Relaxed crystal structures

BaAl2SiO6 (R32), relaxed in r2SCAN:
{"group": "R32", "cell": {"a": 5.177, "c": 39.228}, "sites": [["Ba", "6c", 0, 0, 0.0568], ["Al", "6c", 0, 0, 0.679], ["Al", "6c", 0, 0, 0.7679], ["Si", "6c", 0, 0, 0.459], ["O", "9d", 0.3507, 0, 0], ["O", "6c", 0, 0, 0.7234], ["O", "18f", 0.6044, -0.0206, 0.1113], ["O", "3b", 0, 0, 0.5]]}

Ba2Y3Si2O9(BO3) (P21/m), relaxed in r2SCAN:
{"group": "P2_1/m", "cell": {"a": 9.373, "b": 7.017, "c": 9.228, "beta": 116.92}, "sites": [["Ba", "4f", 0.6523, -0.0018, 0.3491], ["Y", "2e", 0.9895, 0.25, 0.232], ["Y", "2e", 0.2192, 0.25, -0.0005], ["Y", "2e", 0.7658, 0.25, 0.7635], ["B", "2e", 0.3332, 0.25, 0.3724], ["Si", "2e", 0.0261, 0.25, 0.6397], ["Si", "2e", 0.6052, 0.25, 0.9791], ["O", "2e", 0.833, 0.25, 0.5512], ["O", "2e", 0.7086, 0.25, 0.1737], ["O", "2e", 0.4871, 0.25, 0.4978], ["O", "2e", 0.1026, 0.25, 0.5134], ["O", "2e", 0.4132, 0.25, 0.9118], ["O", "4f", 0.2472, 0.084, 0.3099], ["O", "4f", 0.0902, 0.0671, 0.7629], ["O", "4f", 0.6536, 0.0658, 0.8979], ["O", "2e", -0.0178, 0.25, -0.008]]}

Ba2Y2Si2O9 (P21/c), relaxed in r2SCAN:
{"group": "P2_1/c", "cell": {"a": 7.636, "b": 11.586, "c": 11.079, "beta": 109.68}, "sites": [["Ba", "4e", 0.5501, 0.0907, 0.839], ["Ba", "4e", 0.0411, 0.0855, 0.8365], ["Y", "4e", 0.3484, 0.1135, 0.4503], ["Y", "4e", 0.8455, 0.1103, 0.4362], ["Si", "4e", 0.2332, 0.2017, 0.1402], ["Si", "4e", 0.6559, 0.201, 0.1353], ["O", "4e", 0.1883, 0.0664, 0.1161], ["O", "4e", 0.0975, 0.2794, 0.0259], ["O", "4e", 0.2596, 0.2458, 0.2845], ["O", "4e", 0.434, 0.234, 0.1167], ["O", "4e", 0.6716, 0.2717, 1.0137], ["O", "4e", 0.6788, 0.0639, 0.1223], ["O", "4e", 0.7779, 0.2495, 0.2747], ["O", "4e", 0.0827, 0.0103, 0.3954], ["O", "4e", 0.5615, 0.0115, 0.3892]]}

Ba2La2Si2O9 (P21/c), relaxed in r2SCAN:
{"group": "P2_1/c", "cell": {"a": 8.044, "b": 11.728, "c": 11.249, "beta": 110.75}, "sites": [["Ba", "4e", 0.5442, 0.0822, 0.8327], ["Ba", "4e", 0.0397, 0.079, 0.8336], ["La", "4e", 0.3367, 0.1137, 0.4266], ["La", "4e", 0.8371, 0.1137, 0.421], ["Si", "4e", 0.2376, 0.2091, 0.1358], ["Si", "4e", 0.6471, 0.2087, 0.1327], ["O", "4e", 0.207, 0.0743, 0.1532], ["O", "4e", 0.1001, 0.2616, 0.0051], ["O", "4e", 0.2535, 0.2772, 0.2652], ["O", "4e", 0.4322, 0.2274, 0.1143], ["O", "4e", 0.6518, 0.26, 0.0006], ["O", "4e", 0.695, 0.0739, 0.1524], ["O", "4e", 0.7621, 0.2779, 0.2599], ["O", "4e", 0.0772, 0.004, 0.3949], ["O", "4e", 0.5676, 0.0049, 0.394]]}

Ba2Ac2Si2O9 (P21/c), relaxed in r2SCAN:
{"group": "P2_1/c", "cell": {"a": 8.225, "b": 11.813, "c": 11.524, "beta": 110.81}, "sites": [["Ba", "4e", 0.5378, 0.0797, 0.823], ["Ba", "4e", 0.0372, 0.0746, 0.8267], ["Ac", "4e", 0.3357, 0.1192, 0.424], ["Ac", "4e", 0.8374, 0.1199, 0.4225], ["Si", "4e", 0.2401, 0.2071, 0.1349], ["Si", "4e", 0.6445, 0.2069, 0.1334], ["O", "4e", 0.2138, 0.0747, 0.162], ["O", "4e", 0.108, 0.2511, 0.0017], ["O", "4e", 0.2463, 0.283, 0.2543], ["O", "4e", 0.4354, 0.224, 0.1206], ["O", "4e", 0.6423, 0.2504, -0.0005], ["O", "4e", 0.6979, 0.0746, 0.1617], ["O", "4e", 0.7582, 0.2834, 0.2516], ["O", "4e", 0.0739, 0.0047, 0.3935], ["O", "4e", 0.5705, 0.0059, 0.3952]]}

Ba2HfSiO6 (Fm-3m), relaxed in r2SCAN:
{"group": "Fm-3m", "cell": {"a": 7.92}, "sites": [["Hf", "4a", 0, 0, 0], ["Si", "4b", 0.5, 0.5, 0.5], ["Ba", "8c", 0.25, 0.25, 0.25], ["O", "24e", 0.2663, 0, 0]]}

Ba2HfSnO6 (Fm-3m), relaxed in r2SCAN:
{"group": "Fm-3m", "cell": {"a": 8.305}, "sites": [["Hf", "4a", 0, 0, 0], ["Sn", "4b", 0.5, 0.5, 0.5], ["Ba", "8c", 0.25, 0.25, 0.25], ["O", "24e", 0.2505, 0, 0]]}

Ba2BeAl2Si3O12 (R3), relaxed in r2SCAN:
{"group": "R3", "cell": {"a": 5.079, "c": 38.659}, "sites": [["Ba", "3a", 0, 0, 0.053], ["Ba", "3a", 0, 0, 0.9435], ["Be", "3a", 0, 0, 0.6781], ["Al", "3a", 0, 0, 0.7637], ["Al", "3a", 0, 0, 0.2311], ["Si", "3a", 0, 0, 0.3199], ["Si", "3a", 0, 0, 0.4564], ["Si", "3a", 0, 0, 0.5396], ["O", "3a", 0, 0, 0.7188], ["O", "3a", 0, 0, 0.2769], ["O", "3a", 0, 0, 0.4983], ["O", "9b", 0.3804, -0.0035, -0.0026], ["O", "9b", 0.6161, -0.0196, 0.1088], ["O", "9b", -0.0214, 0.6148, 0.8882]]}

Ba2Y2Si2O9 (P21/c), relaxed in r2SCAN0:
{"group": "P2_1/c", "cell": {"a": 7.6, "b": 11.542, "c": 11.032, "beta": 109.68}, "sites": [["Ba", "4e", 0.5504, 0.0904, 0.8391], ["Ba", "4e", 0.041, 0.0853, 0.8364], ["Y", "4e", 0.3485, 0.1137, 0.4504], ["Y", "4e", 0.8454, 0.1103, 0.4363], ["Si", "4e", 0.2334, 0.202, 0.1403], ["Si", "4e", 0.6555, 0.2012, 0.1353], ["O", "4e", 0.1883, 0.0671, 0.1161], ["O", "4e", 0.0982, 0.2796, 0.0262], ["O", "4e", 0.2597, 0.2457, 0.2843], ["O", "4e", 0.4342, 0.2338, 0.1172], ["O", "4e", 0.671, 0.2719, 0.014], ["O", "4e", 0.6786, 0.0645, 0.1221], ["O", "4e", 0.7776, 0.2493, 0.2745], ["O", "4e", 0.0827, 0.0105, 0.3955], ["O", "4e", 0.5616, 0.0116, 0.3893]]}
